Relaxed structures from a DFT study of the Si vacancy on Si/Zr-terminated CrB-type ZrSi(001)

They can include metastable forms and reference structures, such as a clean host or a free molecule. Learned potentials proposed many of the starting structures, and made any amorphous part.

A slab (29 Si and 30 Zr atoms), relaxed in r2SCAN with the first 30 atoms held:
59
Lattice="9.4224 4.9724 0 0 9.9448 0 0 0 24" pbc="T T F"
Zr 1.884 3.529 6.5
Zr 5.653 3.529 6.5
Si 0 5.748 6.5
Si 3.769 5.748 6.5
Si 7.538 5.748 6.5
Zr 0 8.502 6.5
Zr 3.769 8.502 6.5
Zr 7.538 8.502 6.5
Si 1.884 10.72 6.5
Si 5.653 10.72 6.5
Zr 0 1.443 8.38
Si 0 4.197 8.38
Si 3.769 4.197 8.38
Si 7.538 4.197 8.38
Zr 1.885 6.416 8.38
Zr 5.653 6.416 8.38
Si 1.885 9.17 8.38
Si 5.653 9.17 8.38
Zr 3.769 11.388 8.38
Zr 7.538 11.388 8.38
Zr 1.884 3.529 10.26
Zr 5.653 3.529 10.26
Si 0 5.748 10.26
Si 3.769 5.748 10.26
Si 7.538 5.748 10.26
Zr 0 8.502 10.26
Zr 3.769 8.502 10.26
Zr 7.538 8.502 10.26
Si 1.884 10.72 10.26
Si 5.653 10.72 10.26
Zr 1.895 6.4 12.146
Zr 5.643 6.4 12.146
Si 1.88 9.161 12.149
Si 5.658 9.16 12.149
Zr 3.769 11.375 12.148
Si 0.012 4.183 12.156
Si 3.769 4.198 12.156
Si 7.526 4.183 12.156
Zr 9.42 6.397 12.15
Zr 7.54 11.37 12.15
Zr 1.894 3.522 14.04
Zr 5.644 3.522 14.04
Si 0.005 5.751 14.016
Si 7.533 5.751 14.016
Zr 3.769 8.487 14.044
Si 1.882 10.706 14.014
Si 5.656 10.706 14.014
Si 3.769 5.671 14.092
Zr 7.557 8.508 14.075
Zr 9.403 13.48 14.075
Zr 1.882 6.461 15.74
Zr 5.656 6.461 15.74
Zr 9.421 6.399 15.777
Zr 3.769 11.303 15.751
Zr 7.539 11.371 15.776
Si 0.091 4.334 15.985
Si 7.447 4.334 15.985
Si 1.87 9.288 15.967
Si 5.668 9.288 15.967

A slab (29 Si and 30 Zr atoms), relaxed in r2SCAN with the first 30 atoms held:
59
Lattice="9.4224 4.9724 0 0 9.9448 0 0 0 24" pbc="T T F"
Zr 1.884 3.529 6.5
Zr 5.653 3.529 6.5
Si 0 5.748 6.5
Si 3.769 5.748 6.5
Si 7.538 5.748 6.5
Zr 0 8.502 6.5
Zr 3.769 8.502 6.5
Zr 7.538 8.502 6.5
Si 1.884 10.72 6.5
Si 5.653 10.72 6.5
Zr 0 1.443 8.38
Si 0 4.197 8.38
Si 3.769 4.197 8.38
Si 7.538 4.197 8.38
Zr 1.885 6.416 8.38
Zr 5.653 6.416 8.38
Si 1.885 9.17 8.38
Si 5.653 9.17 8.38
Zr 3.769 11.388 8.38
Zr 7.538 11.388 8.38
Zr 1.884 3.529 10.26
Zr 5.653 3.529 10.26
Si 0 5.748 10.26
Si 3.769 5.748 10.26
Si 7.538 5.748 10.26
Zr 0 8.502 10.26
Zr 3.769 8.502 10.26
Zr 7.538 8.502 10.26
Si 1.884 10.72 10.26
Si 5.653 10.72 10.26
Si 3.764 4.198 12.148
Si 7.543 4.198 12.147
Si 5.653 9.132 12.148
Zr 0.006 1.434 12.159
Si 0 4.197 12.156
Zr 1.878 6.406 12.159
Zr 5.653 6.393 12.151
Si 1.884 9.17 12.156
Zr 3.773 11.367 12.153
Zr 7.533 11.367 12.153
Zr 1.879 3.549 14.018
Zr 5.654 3.499 13.993
Zr 0.005 8.521 14.017
Si 5.654 10.627 14.014
Si 1.938 10.73 14.049
Si 9.369 10.73 14.049
Si 3.758 5.69 14.07
Si 7.549 5.69 14.07
Zr 3.749 8.478 14.068
Zr 7.558 8.478 14.068
Zr 0.03 1.48 15.746
Zr 1.854 6.452 15.746
Zr 5.654 6.104 15.818
Si 5.654 9.159 15.946
Zr 3.901 11.32 15.882
Zr 7.406 11.323 15.88
Si 0.1 4.322 15.984
Si 1.783 9.294 15.984
Si 5.647 3.405 16.677

A slab (29 Si and 30 Zr atoms), relaxed in r2SCAN with the first 30 atoms held:
59
Lattice="9.4224 4.9724 0 0 9.9448 0 0 0 24" pbc="T T F"
Zr 1.884 3.529 6.5
Zr 5.653 3.529 6.5
Si 0 5.748 6.5
Si 3.769 5.748 6.5
Si 7.538 5.748 6.5
Zr 0 8.502 6.5
Zr 3.769 8.502 6.5
Zr 7.538 8.502 6.5
Si 1.884 10.72 6.5
Si 5.653 10.72 6.5
Zr 0 1.443 8.38
Si 0 4.197 8.38
Si 3.769 4.197 8.38
Si 7.538 4.197 8.38
Zr 1.885 6.416 8.38
Zr 5.653 6.416 8.38
Si 1.885 9.17 8.38
Si 5.653 9.17 8.38
Zr 3.769 11.388 8.38
Zr 7.538 11.388 8.38
Zr 1.884 3.529 10.26
Zr 5.653 3.529 10.26
Si 0 5.748 10.26
Si 3.769 5.748 10.26
Si 7.538 5.748 10.26
Zr 0 8.502 10.26
Zr 3.769 8.502 10.26
Zr 7.538 8.502 10.26
Si 1.884 10.72 10.26
Si 5.653 10.72 10.26
Zr 1.895 6.395 12.14
Zr 5.642 6.398 12.145
Si 1.86 9.173 12.142
Zr 7.538 11.376 12.15
Si 0.01 4.18 12.161
Si 3.765 4.174 12.155
Si 7.529 4.193 12.157
Zr 9.421 6.401 12.162
Si 5.667 9.164 12.153
Zr 3.779 11.37 12.156
Zr 3.732 8.477 13.948
Zr 1.878 3.51 14.047
Zr 5.659 3.499 14.016
Si 0.034 5.755 14.024
Si 7.506 5.756 14.036
Zr 7.575 8.512 14.031
Si 3.767 5.622 14.074
Si 5.685 10.632 14.08
Si 1.899 10.706 14.052
Zr 9.411 13.48 14.079
Zr 9.392 6.392 15.792
Zr 1.95 6.47 15.797
Zr 5.558 6.489 15.773
Zr 3.818 11.075 15.842
Zr 7.568 11.418 15.753
Si 0.022 4.331 15.983
Si 7.42 4.337 15.979
Si 1.754 9.207 16.032
Si 3.845 8.441 16.752

A slab (29 Si and 30 Zr atoms), relaxed in r2SCAN with the first 30 atoms held:
59
Lattice="9.4224 4.9724 0 0 9.9448 0 0 0 24" pbc="T T F"
Zr 1.884 3.529 6.5
Zr 5.653 3.529 6.5
Si 0 5.748 6.5
Si 3.769 5.748 6.5
Si 7.538 5.748 6.5
Zr 0 8.502 6.5
Zr 3.769 8.502 6.5
Zr 7.538 8.502 6.5
Si 1.884 10.72 6.5
Si 5.653 10.72 6.5
Zr 0 1.443 8.38
Si 0 4.197 8.38
Si 3.769 4.197 8.38
Si 7.538 4.197 8.38
Zr 1.885 6.416 8.38
Zr 5.653 6.416 8.38
Si 1.885 9.17 8.38
Si 5.653 9.17 8.38
Zr 3.769 11.388 8.38
Zr 7.538 11.388 8.38
Zr 1.884 3.529 10.26
Zr 5.653 3.529 10.26
Si 0 5.748 10.26
Si 3.769 5.748 10.26
Si 7.538 5.748 10.26
Zr 0 8.502 10.26
Zr 3.769 8.502 10.26
Zr 7.538 8.502 10.26
Si 1.884 10.72 10.26
Si 5.653 10.72 10.26
Si 0.025 4.189 12.147
Si 7.529 4.163 12.146
Zr 9.42 6.399 12.133
Si 1.875 9.158 12.149
Zr 7.532 11.369 12.148
Si 3.775 4.215 12.172
Zr 1.906 6.403 12.168
Zr 5.647 6.401 12.155
Si 5.646 9.168 12.154
Zr 3.767 11.38 12.151
Zr 1.889 3.533 14.035
Zr 5.653 3.515 14.035
Si 7.559 5.694 13.992
Zr 3.739 8.502 14.004
Zr 7.57 8.496 13.977
Si 1.834 10.714 14.017
Si 9.41 10.717 14.025
Si 5.628 10.641 14.084
Zr 9.406 13.461 14.073
Si 3.825 5.689 14.171
Zr 3.717 11.378 15.697
Zr 9.353 6.438 15.848
Zr 1.86 6.477 15.753
Zr 5.873 6.51 15.824
Zr 7.531 11.25 15.817
Si 0.166 4.279 16.044
Si 7.464 4.274 15.967
Si 1.941 9.302 15.976
Si 7.494 8.505 16.771

A slab (29 Si and 30 Zr atoms), relaxed in r2SCAN with the first 30 atoms held:
59
Lattice="9.4224 4.9724 0 0 9.9448 0 0 0 24" pbc="T T F"
Zr 1.884 3.529 6.5
Zr 5.653 3.529 6.5
Si 0 5.748 6.5
Si 3.769 5.748 6.5
Si 7.538 5.748 6.5
Zr 0 8.502 6.5
Zr 3.769 8.502 6.5
Zr 7.538 8.502 6.5
Si 1.884 10.72 6.5
Si 5.653 10.72 6.5
Zr 0 1.443 8.38
Si 0 4.197 8.38
Si 3.769 4.197 8.38
Si 7.538 4.197 8.38
Zr 1.885 6.416 8.38
Zr 5.653 6.416 8.38
Si 1.885 9.17 8.38
Si 5.653 9.17 8.38
Zr 3.769 11.388 8.38
Zr 7.538 11.388 8.38
Zr 1.884 3.529 10.26
Zr 5.653 3.529 10.26
Si 0 5.748 10.26
Si 3.769 5.748 10.26
Si 7.538 5.748 10.26
Zr 0 8.502 10.26
Zr 3.769 8.502 10.26
Zr 7.538 8.502 10.26
Si 1.884 10.72 10.26
Si 5.653 10.72 10.26
Zr 1.896 6.398 12.145
Zr 5.643 6.395 12.14
Si 5.678 9.172 12.142
Zr -0.001 1.431 12.15
Si 0.009 4.193 12.157
Si 3.773 4.175 12.155
Si 7.527 4.179 12.161
Si 1.871 9.164 12.154
Zr 3.759 11.37 12.156
Zr 7.54 11.373 12.162
Zr 3.805 8.477 13.948
Zr 1.878 3.5 14.016
Zr 5.659 3.509 14.048
Si 0.032 5.757 14.037
Si 7.504 5.754 14.024
Si 5.64 10.704 14.05
Zr 9.386 13.485 14.031
Si 3.772 5.622 14.074
Zr 7.548 8.507 14.079
Si 1.853 10.632 14.081
Zr 9.391 6.445 15.754
Zr 1.982 6.486 15.774
Zr 5.587 6.469 15.798
Zr 3.724 11.08 15.841
Zr 7.567 11.363 15.793
Si 0.117 4.336 15.979
Si 7.517 4.33 15.983
Si 5.78 9.207 16.03
Si 3.69 8.443 16.75

A slab (29 Si and 30 Zr atoms), relaxed in r2SCAN with the first 30 atoms held:
59
Lattice="9.4224 4.9724 0 0 9.9448 0 0 0 24" pbc="T T F"
Zr 1.884 3.529 6.5
Zr 5.653 3.529 6.5
Si 0 5.748 6.5
Si 3.769 5.748 6.5
Si 7.538 5.748 6.5
Zr 0 8.502 6.5
Zr 3.769 8.502 6.5
Zr 7.538 8.502 6.5
Si 1.884 10.72 6.5
Si 5.653 10.72 6.5
Zr 0 1.443 8.38
Si 0 4.197 8.38
Si 3.769 4.197 8.38
Si 7.538 4.197 8.38
Zr 1.885 6.416 8.38
Zr 5.653 6.416 8.38
Si 1.885 9.17 8.38
Si 5.653 9.17 8.38
Zr 3.769 11.388 8.38
Zr 7.538 11.388 8.38
Zr 1.884 3.529 10.26
Zr 5.653 3.529 10.26
Si 0 5.748 10.26
Si 3.769 5.748 10.26
Si 7.538 5.748 10.26
Zr 0 8.502 10.26
Zr 3.769 8.502 10.26
Zr 7.538 8.502 10.26
Si 1.884 10.72 10.26
Si 5.653 10.72 10.26
Zr 1.89 6.4 12.143
Zr 5.646 6.402 12.147
Zr 9.416 6.402 12.142
Si 1.891 9.16 12.147
Zr 3.781 11.374 12.146
Si 0.001 4.174 12.163
Si 3.765 4.199 12.154
Si 7.536 4.188 12.155
Si 5.66 9.166 12.166
Zr 7.527 11.371 12.153
Zr 1.887 3.538 14.042
Zr 5.648 3.512 14.011
Si 7.548 5.738 14.02
Si 0.004 5.757 14.001
Zr 3.763 8.496 14.018
Si 1.857 10.714 14.013
Si 3.768 5.669 14.09
Zr 0.004 8.503 14.06
Zr 7.548 8.507 14.058
Si 5.641 10.633 14.111
Zr 1.865 6.477 15.747
Zr 3.717 11.402 15.708
Zr 5.672 6.354 15.777
Zr 7.566 11.4 15.755
Zr 9.414 6.398 15.874
Si 7.461 4.22 15.992
Si 0.028 4.355 15.968
Si 1.957 9.294 15.973
Si 7.491 5.936 17.626

A slab (48 Si and 48 Zr atoms), relaxed in r2SCAN with the first 48 atoms held:
96
Lattice="7.5379 -9.9448 0 7.5379 9.9448 0 0 0 24" pbc="T T F"
Zr 5.653 -6.416 6.5
Zr 9.422 -6.416 6.5
Si 3.769 -4.197 6.5
Si 7.538 -4.197 6.5
Si 11.307 -4.197 6.5
Zr 3.769 -1.443 6.5
Zr 7.538 -1.443 6.5
Zr 11.307 -1.443 6.5
Si 1.885 0.775 6.5
Si 5.653 0.775 6.5
Si 9.422 0.775 6.5
Si 13.191 0.775 6.5
Zr 5.653 3.529 6.5
Zr 9.422 3.529 6.5
Si 7.538 5.748 6.5
Zr 7.538 8.502 6.5
Zr 7.538 -8.502 8.38
Si 7.538 -5.748 8.38
Zr 5.653 -3.529 8.38
Zr 9.422 -3.529 8.38
Si 1.885 -0.775 8.38
Si 5.653 -0.775 8.38
Si 9.422 -0.775 8.38
Si 13.191 -0.775 8.38
Zr 3.769 1.443 8.38
Zr 7.538 1.443 8.38
Zr 11.307 1.443 8.38
Si 3.769 4.197 8.38
Si 7.538 4.197 8.38
Si 11.307 4.197 8.38
Zr 5.653 6.416 8.38
Zr 9.422 6.416 8.38
Zr 5.653 -6.416 10.26
Zr 9.422 -6.416 10.26
Si 3.769 -4.197 10.26
Si 7.538 -4.197 10.26
Si 11.307 -4.197 10.26
Zr 3.769 -1.443 10.26
Zr 7.538 -1.443 10.26
Zr 11.307 -1.443 10.26
Si 1.885 0.775 10.26
Si 5.653 0.775 10.26
Si 9.422 0.775 10.26
Si 13.191 0.775 10.26
Zr 5.653 3.529 10.26
Zr 9.422 3.529 10.26
Si 7.538 5.748 10.26
Zr 7.538 8.502 10.26
Si 7.538 -5.76 12.149
Si 1.885 -0.787 12.149
Si 5.653 -0.787 12.149
Si 9.422 -0.787 12.149
Si 13.191 -0.787 12.149
Si 3.769 4.185 12.149
Si 7.538 4.185 12.149
Si 11.307 4.185 12.149
Zr 7.538 -8.523 12.151
Zr 5.653 -3.55 12.151
Zr 9.422 -3.55 12.151
Zr 3.769 1.422 12.151
Zr 7.538 1.422 12.151
Zr 11.307 1.422 12.151
Zr 5.653 6.394 12.151
Zr 9.422 6.394 12.151
Si 3.769 -4.212 14.022
Si 7.538 -4.212 14.022
Si 11.307 -4.212 14.022
Si 1.885 0.761 14.022
Si 5.653 0.761 14.022
Si 9.422 0.761 14.022
Si 13.191 0.761 14.022
Si 7.538 5.733 14.022
Zr 5.653 -6.42 14.063
Zr 9.422 -6.42 14.063
Zr 3.769 -1.448 14.063
Zr 7.538 -1.448 14.063
Zr 11.307 -1.448 14.063
Zr 5.653 3.525 14.063
Zr 9.422 3.525 14.063
Zr 7.538 8.497 14.063
Zr 7.538 -8.532 15.775
Zr 5.653 -3.56 15.775
Zr 9.422 -3.56 15.775
Zr 3.769 1.413 15.775
Zr 7.538 1.413 15.775
Zr 11.307 1.413 15.775
Zr 5.653 6.385 15.775
Zr 9.422 6.385 15.775
Si 7.538 -5.626 15.98
Si 1.885 -0.654 15.98
Si 5.653 -0.654 15.98
Si 9.422 -0.654 15.98
Si 13.191 -0.654 15.98
Si 3.769 4.318 15.98
Si 7.538 4.318 15.98
Si 11.307 4.318 15.98

A slab (47 Si and 48 Zr atoms), relaxed in r2SCAN with the first 48 atoms held:
95
Lattice="7.5379 -9.9448 0 7.5379 9.9448 0 0 0 24" pbc="T T F"
Zr 5.653 -6.416 6.5
Zr 9.422 -6.416 6.5
Si 3.769 -4.197 6.5
Si 7.538 -4.197 6.5
Si 11.307 -4.197 6.5
Zr 3.769 -1.443 6.5
Zr 7.538 -1.443 6.5
Zr 11.307 -1.443 6.5
Si 1.885 0.775 6.5
Si 5.653 0.775 6.5
Si 9.422 0.775 6.5
Si 13.191 0.775 6.5
Zr 5.653 3.529 6.5
Zr 9.422 3.529 6.5
Si 7.538 5.748 6.5
Zr 7.538 8.502 6.5
Zr 7.538 -8.502 8.38
Si 7.538 -5.748 8.38
Zr 5.653 -3.529 8.38
Zr 9.422 -3.529 8.38
Si 1.885 -0.775 8.38
Si 5.653 -0.775 8.38
Si 9.422 -0.775 8.38
Si 13.191 -0.775 8.38
Zr 3.769 1.443 8.38
Zr 7.538 1.443 8.38
Zr 11.307 1.443 8.38
Si 3.769 4.197 8.38
Si 7.538 4.197 8.38
Si 11.307 4.197 8.38
Zr 5.653 6.416 8.38
Zr 9.422 6.416 8.38
Zr 5.653 -6.416 10.26
Zr 9.422 -6.416 10.26
Si 3.769 -4.197 10.26
Si 7.538 -4.197 10.26
Si 11.307 -4.197 10.26
Zr 3.769 -1.443 10.26
Zr 7.538 -1.443 10.26
Zr 11.307 -1.443 10.26
Si 1.885 0.775 10.26
Si 5.653 0.775 10.26
Si 9.422 0.775 10.26
Si 13.191 0.775 10.26
Zr 5.653 3.529 10.26
Zr 9.422 3.529 10.26
Si 7.538 5.748 10.26
Zr 7.538 8.502 10.26
Zr 9.436 -3.541 12.144
Si 1.882 -0.795 12.141
Si 5.656 -0.795 12.141
Si 9.427 -0.778 12.149
Si 13.187 -0.778 12.149
Zr 3.769 1.423 12.15
Zr 5.64 6.404 12.144
Zr 7.538 -8.52 12.15
Si 7.553 -5.765 12.157
Zr 5.656 -3.56 12.154
Zr 7.538 1.425 12.15
Zr 11.307 1.432 12.151
Si 3.769 4.198 12.154
Si 7.523 4.18 12.157
Si 11.307 4.186 12.162
Zr 9.42 6.385 12.154
Zr 9.438 -6.431 14.037
Si 3.769 -4.212 14.039
Si 7.551 -4.202 14.015
Zr 3.769 -1.467 14.045
Si 1.886 0.745 14.008
Si 5.652 0.745 14.008
Si 9.42 0.778 14.024
Si 13.194 0.778 14.024
Zr 5.638 3.514 14.037
Si 7.525 5.743 14.015
Zr 5.677 -6.408 14.089
Si 11.307 -4.268 14.089
Zr 7.544 -1.446 14.053
Zr 11.307 -1.434 14.061
Zr 9.399 3.537 14.089
Zr 7.532 8.499 14.053
Zr 9.423 -3.482 15.742
Zr 3.769 1.361 15.74
Zr 5.652 6.464 15.742
Zr 7.568 -8.519 15.77
Zr 5.676 -3.566 15.783
Zr 7.508 1.426 15.77
Zr 11.307 1.412 15.789
Zr 9.399 6.379 15.783
Si 7.648 -5.615 15.986
Si 1.899 -0.675 15.964
Si 5.639 -0.675 15.964
Si 9.393 -0.634 15.979
Si 13.22 -0.634 15.98
Si 7.427 4.33 15.987
Si 11.307 4.314 15.987
